Relaxed point defects in Ga4SnO7 (Pmn21)

Each is one defect in a periodic cell, named by the atoms that it adds and removes. Nearby atoms may have rearranged, and its site needn't be the most stable one. Unless it was free, the lattice is the bulk crystal's, which may come from another functional.

F in place of one O atom (FGa32O55Sn8, charge +1), loosely relaxed in r2SCAN:
96
Lattice="0 -10.6575 0 0 -5.3287 10.1303 -12.953 0 0" pbc="T T T"
Ga -11.458 -9.763 0.035
Ga -3.187 -1.709 0.023
Ga -3.212 -7.057 0.051
Ga -9.803 -1.665 0.139
Ga -9.826 -7.075 0.164
O -11.46 -6.195 0.347
O -0.008 -3.571 0.354
O -1.568 -0.894 0.444
O -0.055 -8.894 0.514
O -1.58 -6.236 0.456
O -11.434 -0.881 0.573
O -4.692 -6.291 0.706
O -10.07 -3.442 0.729
O -2.931 -3.439 0.723
O -4.703 -1.027 0.687
O -2.966 -8.785 0.754
O -8.336 -6.37 0.832
O -8.33 -0.931 0.822
O -10.21 -8.731 1.024
Sn -0.032 -7.06 1.711
Sn -0.079 -1.856 1.717
Ga -4.957 -11.58 2.47
Ga -4.957 -6.257 2.49
Ga -3.336 -3.638 2.545
Ga -8.045 -11.578 2.595
Ga -3.269 -8.982 2.595
Ga -8.046 -6.245 2.6
Ga -9.678 -3.635 2.579
Ga -9.624 -8.939 2.771
O -4.907 -9.792 2.987
O -4.953 -4.454 2.978
O -8.043 -4.43 3.004
O -8.036 -9.789 3.112
O -6.486 -7.092 3.116
O -6.484 -1.757 3.103
O -1.822 -4.362 3.176
O -1.722 -9.607 3.251
O -3.547 -7.244 3.264
O -11.142 -4.394 3.267
O -3.549 -1.906 3.259
O -9.442 -7.225 3.438
O -9.459 -1.915 3.369
F -10.936 -9.744 3.768
Sn -6.401 -8.918 4.329
Sn -6.474 -3.595 4.292
Ga -1.432 -9.727 5.028
Ga -11.396 -4.413 5.049
Ga -1.561 -4.408 4.951
Ga -3.167 -12.317 5.077
Ga -3.159 -7.041 5.079
Ga -9.842 -12.331 5.194
Ga -9.795 -6.978 5.259
O -1.522 -11.535 5.482
O -1.548 -6.189 5.482
O -11.433 -6.182 5.618
O -0.019 -3.592 5.568
O -11.472 -11.575 5.738
O -4.651 -6.315 5.747
O -4.643 -11.576 5.761
O -12.916 -8.848 5.763
O -2.882 -8.756 5.787
O -2.911 -3.389 5.797
O -8.435 -11.488 5.913
O -8.328 -6.164 5.876
O -10.04 -3.409 5.895
Ga -11.367 -9.773 6.03
O -9.851 -8.704 5.98
Sn -0.152 -12.541 6.859
Sn -0.088 -6.923 6.882
Ga -4.932 -11.568 7.538
Ga -4.916 -6.263 7.526
Ga -3.316 -14.303 7.609
Ga -3.279 -8.985 7.594
Ga -7.966 -6.172 7.642
Ga -9.633 -14.293 7.707
Ga -8.033 -11.589 7.668
Ga -9.387 -8.882 7.786
O -4.929 -4.471 8.026
O -6.46 -12.446 8.099
O -4.9 -9.78 8.054
O -11.024 -9.683 8.124
O -6.451 -7.111 8.121
O -7.99 -4.4 8.154
O -7.903 -9.819 8.259
O -1.82 -9.787 8.255
O -3.522 -7.261 8.328
O -1.827 -4.395 8.276
O -11.081 -15.072 8.413
O -3.565 -12.593 8.356
O -9.405 -12.597 8.482
O -9.357 -7.17 8.462
Sn -6.4 -14.206 9.374
Sn -6.308 -8.884 9.436
Ga -11.421 -9.754 9.948
Ga -1.575 -9.791 10.035
Ga -1.576 -15.09 10.064

F in place of one O atom (FGa32O55Sn8, charge -1), loosely relaxed in r2SCAN:
96
Lattice="0 -10.6575 0 0 -5.3287 10.1303 -12.953 0 0" pbc="T T T"
Ga -3.202 -6.993 0.006
Ga -11.439 -9.767 0.132
Ga -11.369 -4.457 0.068
Ga -9.819 -1.684 0.152
Ga -9.816 -7.096 0.265
O -1.558 -6.228 0.442
O -1.54 -0.904 0.42
O -12.946 -3.62 0.505
O -0.061 -8.899 0.575
O -11.443 -6.239 0.602
O -3.031 -8.733 0.685
O -4.661 -6.228 0.709
O -2.907 -3.441 0.741
O -4.613 -0.954 0.69
O -11.427 -0.888 0.672
O -8.351 -6.25 0.838
O -8.315 -0.938 0.778
O -10.022 -3.408 0.877
O -10.156 -8.756 1.079
Sn -0.086 -7.08 1.784
Sn -0.11 -1.839 1.819
Ga -4.906 -11.559 2.471
Ga -8.001 -11.498 2.546
Ga -3.461 -8.921 2.5
Ga -4.947 -6.185 2.492
Ga -8.04 -6.216 2.612
Ga -3.283 -3.624 2.568
Ga -9.611 -3.577 2.69
O -5.071 -9.749 2.907
Ga -9.811 -9.011 2.953
O -4.926 -4.401 2.986
O -6.455 -1.735 3.044
O -2.083 -9.858 3.086
O -8.03 -9.719 3.055
O -6.461 -7.05 3.09
O -7.992 -4.409 3.081
O -3.538 -7.205 3.241
O -1.81 -4.373 3.249
O -3.531 -1.905 3.282
O -9.388 -7.2 3.449
O -11.1 -4.303 3.356
O -9.342 -1.86 3.425
F -12.661 -10.57 3.555
Sn -6.493 -8.877 4.294
Sn -6.428 -3.504 4.309
Ga -1.327 -9.796 4.717
Ga -11.313 -9.727 4.711
Ga -1.505 -4.381 5.03
Ga -3.128 -12.311 5.097
Ga -3.088 -7.052 5.062
Ga -11.387 -4.37 5.131
Ga -9.709 -12.322 5.26
Ga -9.772 -6.992 5.267
O -12.85 -8.792 5.36
O -1.516 -11.493 5.499
O -1.5 -6.178 5.494
O -11.268 -11.406 5.614
O -11.402 -6.154 5.618
O -12.941 -3.496 5.608
O -4.675 -11.653 5.723
O -2.743 -8.768 5.717
O -4.597 -6.354 5.741
O -2.907 -3.389 5.813
O -8.319 -6.176 5.919
O -8.206 -11.674 5.969
O -10.048 -8.701 5.952
O -10.027 -3.379 5.987
Sn -12.95 -7.174 6.746
Sn -12.894 -12.265 6.78
Ga -4.96 -11.569 7.497
Ga -3.226 -8.995 7.509
Ga -4.901 -6.266 7.51
Ga -3.285 -14.278 7.63
Ga -9.642 -8.978 7.727
Ga -8.018 -6.239 7.692
Ga -9.617 -14.309 7.792
Ga -8.035 -11.583 7.763
O -4.888 -9.765 7.944
O -4.913 -4.465 8.002
O -6.438 -7.093 8.132
O -6.44 -12.411 8.214
O -7.991 -9.77 8.164
O -7.973 -4.445 8.189
O -1.828 -15.029 8.329
O -3.56 -12.547 8.318
O -1.805 -9.77 8.272
O -3.523 -7.292 8.31
O -11.04 -9.829 8.438
O -11.031 -15.131 8.512
O -9.399 -7.256 8.478
O -9.389 -12.619 8.572
Sn -6.366 -8.908 9.331
Sn -6.379 -14.258 9.387
Ga -1.523 -9.768 10.043
Ga -1.593 -15.085 10.119
Ga -3.151 -7.057 10.128

F in place of one O atom (FGa32O55Sn8, atomic moments summing to 0.6 μB), loosely relaxed in r2SCAN:
96
Lattice="0 -10.6575 0 0 -5.3287 10.1303 -12.953 0 0" pbc="T T T"
Ga -11.449 -9.765 0.044
Ga -3.184 -1.706 0.029
Ga -3.208 -7.058 0.051
Ga -9.797 -1.665 0.15
Ga -9.826 -7.076 0.17
O -11.469 -6.198 0.362
O -0.009 -3.574 0.373
O -1.566 -0.894 0.445
O -0.055 -8.899 0.53
O -1.581 -6.235 0.453
O -11.442 -0.889 0.577
O -4.687 -6.295 0.709
O -10.051 -3.45 0.724
O -2.936 -3.438 0.727
O -4.692 -1.01 0.695
O -2.964 -8.784 0.76
O -8.313 -6.385 0.821
O -8.316 -0.922 0.818
O -10.198 -8.74 1.024
Sn -0.026 -7.061 1.723
Sn -0.069 -1.856 1.732
Ga -4.958 -11.581 2.478
Ga -4.957 -6.261 2.493
Ga -3.338 -3.638 2.548
Ga -8.048 -11.576 2.599
Ga -3.271 -8.985 2.598
Ga -8.047 -6.256 2.596
Ga -9.673 -3.641 2.58
Ga -9.622 -8.955 2.784
O -4.905 -9.794 2.993
O -4.95 -4.459 2.977
O -8.032 -4.44 3.014
O -8.013 -9.789 3.136
O -6.479 -7.098 3.118
O -6.481 -1.768 3.093
O -1.831 -4.373 3.182
O -1.735 -9.63 3.258
O -3.545 -7.248 3.27
O -11.149 -4.392 3.265
O -3.548 -1.909 3.265
O -9.445 -7.226 3.437
O -9.458 -1.918 3.366
F -10.962 -9.738 3.79
Sn -6.397 -8.914 4.348
Sn -6.477 -3.598 4.296
Ga -1.431 -9.735 5.034
Ga -1.555 -4.413 4.956
Ga -3.161 -12.321 5.081
Ga -3.153 -7.042 5.083
Ga -11.388 -4.42 5.051
Ga -9.836 -12.343 5.196
Ga -9.782 -6.981 5.262
O -1.522 -11.54 5.491
O -1.542 -6.194 5.482
O -11.432 -6.192 5.622
O -0.017 -3.598 5.57
O -11.478 -11.596 5.737
O -4.635 -11.574 5.761
O -12.919 -8.849 5.752
O -2.881 -8.757 5.792
O -4.638 -6.307 5.753
O -2.91 -3.394 5.799
O -8.414 -11.505 5.902
O -8.308 -6.165 5.873
O -10.026 -3.426 5.895
Ga -11.357 -9.781 5.999
O -9.833 -8.711 5.976
Sn -0.141 -12.55 6.874
Sn -0.076 -6.944 6.888
Ga -4.938 -11.561 7.536
Ga -4.919 -6.253 7.53
Ga -3.315 -14.297 7.613
Ga -3.279 -8.976 7.6
Ga -7.975 -6.166 7.648
Ga -9.642 -14.293 7.718
Ga -8.04 -11.584 7.667
Ga -9.4 -8.881 7.796
O -4.9 -9.773 8.048
O -4.929 -4.461 8.023
O -6.459 -12.442 8.099
O -11.042 -9.681 8.114
O -6.448 -7.101 8.128
O -7.99 -4.394 8.169
O -7.893 -9.81 8.253
O -1.821 -9.772 8.265
O -3.525 -7.253 8.333
O -1.831 -4.387 8.286
O -11.111 -15.056 8.408
O -3.569 -12.585 8.355
O -9.417 -12.587 8.478
O -9.37 -7.157 8.46
Sn -6.406 -14.193 9.385
Sn -6.317 -8.875 9.437
Ga -11.413 -9.753 9.949
Ga -1.571 -9.787 10.045
Ga -1.571 -15.089 10.072

F in place of one O atom (FGa32O55Sn8, charge +1), loosely relaxed in HSE06:
96
Lattice="0 -10.6575 0 0 -5.3287 10.1303 -12.953 0 0" pbc="T T T"
Ga -11.451 -9.759 0.031
Ga -3.185 -1.715 0.029
Ga -3.205 -7.06 0.053
Ga -9.803 -1.666 0.142
Ga -9.818 -7.071 0.151
O -11.44 -6.19 0.339
O -1.584 -6.227 0.449
O -0.007 -3.585 0.359
O -1.577 -0.886 0.439
O -0.048 -8.906 0.51
O -11.43 -0.876 0.553
O -4.67 -6.305 0.72
O -10.079 -3.435 0.735
O -2.918 -3.429 0.743
O -4.682 -1.033 0.706
O -2.942 -8.773 0.771
O -8.343 -6.383 0.839
O -8.346 -0.939 0.835
O -10.203 -8.724 1.006
Sn -0.026 -7.061 1.683
Sn -0.073 -1.852 1.691
Ga -4.946 -11.58 2.474
Ga -4.95 -6.255 2.489
Ga -8.041 -11.576 2.594
Ga -3.265 -8.971 2.601
Ga -8.041 -6.243 2.593
Ga -9.677 -3.63 2.582
Ga -3.328 -3.634 2.554
Ga -9.616 -8.931 2.743
O -4.887 -9.798 2.987
O -4.937 -4.459 2.971
O -8.05 -4.436 2.995
O -8.044 -9.791 3.096
O -6.482 -7.081 3.101
O -6.479 -1.745 3.089
O -1.837 -4.357 3.204
O -1.732 -9.59 3.27
O -3.561 -7.25 3.286
O -11.124 -4.381 3.283
O -3.557 -1.915 3.278
O -9.423 -7.235 3.436
O -9.439 -1.921 3.378
F -10.951 -9.714 3.709
Sn -6.403 -8.907 4.298
Sn -6.47 -3.59 4.26
Ga -1.449 -9.729 5.034
Ga -11.395 -4.413 5.05
Ga -1.561 -4.409 4.965
Ga -3.167 -12.327 5.085
Ga -3.166 -7.047 5.093
Ga -9.829 -12.34 5.196
Ga -9.801 -6.994 5.245
O -1.535 -11.53 5.483
O -1.563 -6.187 5.487
O -11.426 -6.183 5.601
O -0.016 -3.601 5.565
O -11.452 -11.564 5.731
O -4.632 -11.601 5.78
O -12.935 -8.864 5.772
O -2.88 -8.75 5.81
O -4.643 -6.328 5.77
O -2.899 -3.386 5.814
O -8.432 -11.511 5.919
O -8.342 -6.205 5.881
O -10.051 -3.406 5.903
Ga -11.393 -9.774 6.017
O -9.889 -8.707 5.991
Sn -0.152 -12.543 6.837
Sn -0.086 -6.926 6.862
Ga -4.927 -11.574 7.544
Ga -4.92 -6.26 7.535
Ga -3.313 -14.297 7.616
Ga -3.289 -8.979 7.607
Ga -7.976 -6.184 7.634
Ga -9.632 -14.289 7.706
Ga -8.023 -11.589 7.662
Ga -9.405 -8.882 7.781
O -4.903 -9.789 8.048
O -4.917 -4.473 8.022
O -6.458 -12.435 8.098
O -11.037 -9.663 8.133
O -6.455 -7.094 8.123
O -7.998 -4.413 8.131
O -7.924 -9.819 8.242
O -1.843 -9.765 8.28
O -3.543 -7.266 8.345
O -1.838 -4.376 8.296
O -11.069 -15.051 8.422
O -3.573 -12.598 8.368
O -9.382 -12.602 8.482
O -9.345 -7.187 8.478
Sn -6.407 -14.214 9.344
Sn -6.323 -8.876 9.407
Ga -11.421 -9.754 9.952
Ga -1.578 -9.783 10.046
Ga -1.574 -15.087 10.068

F in place of one O atom (FGa32O55Sn8, atomic moments summing to 0.7 μB), loosely relaxed in HSE06:
96
Lattice="0 -10.6575 0 0 -5.3287 10.1303 -12.953 0 0" pbc="T T T"
Ga -9.802 -7.054 0.12
Ga -3.173 -7.043 0.089
Ga -9.777 -1.685 0.113
Ga -3.178 -1.7 0.083
O -11.416 -6.192 0.448
O -0.009 -8.915 0.532
O -1.557 -6.209 0.467
O -0.008 -3.582 0.481
O -11.41 -0.879 0.484
O -1.556 -0.882 0.478
O -10.1 -8.748 0.839
O -2.908 -8.748 0.825
O -8.317 -6.331 0.771
O -4.638 -6.296 0.758
O -10.049 -3.419 0.786
O -2.918 -3.412 0.802
O -8.274 -1.009 0.766
O -4.639 -0.957 0.764
Sn -0.002 -7.07 1.729
Sn -0.014 -1.8 1.711
Ga -7.984 -11.563 2.535
Ga -4.922 -11.575 2.532
Ga -8.027 -6.325 2.539
Ga -4.929 -6.249 2.523
Ga -9.587 -9.148 2.64
Ga -3.248 -8.952 2.648
Ga -9.618 -3.665 2.593
Ga -3.31 -3.635 2.613
O -7.792 -9.777 3.003
O -8.025 -4.518 3.002
O -4.918 -4.461 3.013
O -4.831 -9.809 3.066
O -6.451 -7.096 3.091
O -6.451 -1.798 3.057
O -1.744 -9.604 3.34
O -9.386 -7.364 3.336
O -3.543 -7.233 3.341
O -11.086 -4.403 3.28
O -1.838 -4.385 3.272
O -9.352 -1.956 3.339
O -3.535 -1.919 3.336
F -11.468 -9.252 3.583
Sn -6.372 -8.911 4.319
Sn -6.486 -3.61 4.257
Ga -11.385 -4.438 5.04
Ga -1.551 -4.428 5.033
Ga -9.773 -12.35 5.133
Ga -3.168 -12.355 5.149
Ga -1.549 -9.722 5.115
Ga -9.792 -7.056 5.121
Ga -3.174 -7.023 5.154
Ga -11.463 -9.713 5.397
O -11.419 -11.527 5.493
O -1.551 -11.528 5.547
O -11.404 -6.224 5.548
O -1.554 -6.202 5.562
O -12.946 -3.605 5.569
O -4.637 -11.636 5.836
O -0.064 -8.896 5.835
O -8.349 -6.281 5.817
O -4.62 -6.241 5.826
O -8.349 -11.586 5.863
O -9.983 -8.756 5.91
O -2.967 -8.742 5.87
O -10.057 -3.392 5.874
O -2.892 -3.406 5.872
Sn -0.023 -12.479 6.778
Sn -0.021 -6.973 6.887
Ga -8.036 -11.571 7.625
Ga -4.941 -11.575 7.597
Ga -8.029 -6.22 7.576
Ga -4.939 -6.227 7.586
Ga -9.656 -14.275 7.682
Ga -3.316 -14.288 7.676
Ga -3.341 -8.957 7.681
Ga -9.582 -8.928 7.731
O -6.484 -12.414 8.14
O -8.004 -9.785 8.137
O -4.945 -9.788 8.09
O -6.486 -7.07 8.114
O -8.036 -4.438 8.076
O -4.932 -4.445 8.085
O -11.126 -15.037 8.337
O -11.101 -9.675 8.298
O -1.872 -9.703 8.344
O -1.848 -15.03 8.355
O -9.412 -12.573 8.425
O -3.564 -12.582 8.408
O -9.39 -7.216 8.424
O -3.575 -7.243 8.404
Sn -6.485 -14.223 9.351
Sn -6.455 -8.87 9.367
Ga -11.421 -15.078 10.101
Ga -1.552 -15.079 10.121
Ga -1.567 -9.757 10.102
Ga -11.411 -9.747 10.069

F in place of one O atom (FGa32O55Sn8, charge -1), relaxed in HSE06:
96
Lattice="0 -10.6575 0 0 -5.3287 10.1303 -12.953 0 0" pbc="T T T"
Ga -3.194 -7.001 0.017
Ga -3.155 -1.725 0.013
Ga -11.425 -9.771 0.123
Ga -11.366 -4.454 0.065
Ga -9.809 -1.697 0.149
Ga -9.808 -7.101 0.256
O -1.564 -6.219 0.441
O -1.556 -0.887 0.43
O -0.046 -8.909 0.55
O -12.943 -3.632 0.5
O -11.424 -6.236 0.584
O -11.411 -0.888 0.648
O -3.001 -8.726 0.71
O -4.644 -6.25 0.723
O -4.614 -0.973 0.709
O -8.354 -6.272 0.846
O -2.897 -3.426 0.761
O -8.323 -0.958 0.793
O -10.031 -3.406 0.885
O -10.16 -8.751 1.072
Sn -0.072 -7.088 1.745
Sn -0.095 -1.829 1.803
Ga -4.921 -11.557 2.473
Ga -8.01 -11.51 2.548
Ga -3.463 -8.914 2.508
Ga -4.941 -6.192 2.491
Ga -8.037 -6.221 2.606
Ga -3.285 -3.61 2.578
Ga -9.61 -3.581 2.689
O -5.068 -9.751 2.899
Ga -9.8 -8.999 2.941
O -4.913 -4.411 2.981
O -6.463 -1.73 3.043
O -2.104 -9.828 3.125
O -8.042 -9.739 3.062
O -6.46 -7.043 3.078
O -7.996 -4.417 3.067
O -3.557 -7.213 3.266
O -1.826 -4.355 3.265
O -3.557 -1.903 3.297
O -11.078 -4.304 3.372
O -9.338 -1.874 3.428
F -12.679 -10.555 3.524
O -9.369 -7.206 3.456
Sn -6.493 -8.874 4.272
Sn -6.429 -3.51 4.284
Ga -1.343 -9.796 4.733
Ga -11.315 -9.732 4.702
Ga -1.51 -4.38 5.032
Ga -3.13 -12.313 5.102
Ga -3.098 -7.057 5.078
Ga -11.388 -4.369 5.132
Ga -9.714 -12.326 5.254
Ga -9.772 -6.994 5.264
O -12.851 -8.816 5.361
O -1.525 -11.493 5.499
O -1.517 -6.173 5.491
O -11.277 -11.42 5.577
O -11.394 -6.148 5.607
O -12.943 -3.509 5.597
O -4.659 -11.667 5.75
O -2.749 -8.759 5.747
O -4.594 -6.364 5.763
O -2.898 -3.381 5.826
O -8.326 -6.19 5.923
O -8.22 -11.697 5.97
O -10.042 -8.688 5.954
O -10.045 -3.368 5.996
Sn -12.946 -7.18 6.715
Sn -12.897 -12.28 6.751
Ga -4.944 -11.567 7.511
Ga -3.233 -8.983 7.528
Ga -4.899 -6.266 7.519
Ga -3.288 -14.273 7.63
Ga -8.026 -11.58 7.749
Ga -9.643 -8.969 7.718
Ga -8.016 -6.235 7.682
Ga -9.615 -14.297 7.788
O -4.886 -9.767 7.945
O -4.903 -4.47 8.003
O -7.997 -9.774 8.141
O -6.441 -7.081 8.123
O -6.435 -12.398 8.203
O -7.978 -4.445 8.171
O -1.841 -15.012 8.339
O -3.566 -12.558 8.339
O -1.829 -9.751 8.301
O -3.538 -7.29 8.334
O -11.027 -9.805 8.448
O -11.017 -15.104 8.515
O -9.379 -7.258 8.483
O -9.366 -12.617 8.571
Sn -6.38 -8.906 9.303
Sn -6.381 -14.249 9.357
Ga -1.585 -15.08 10.112
Ga -1.527 -9.762 10.057
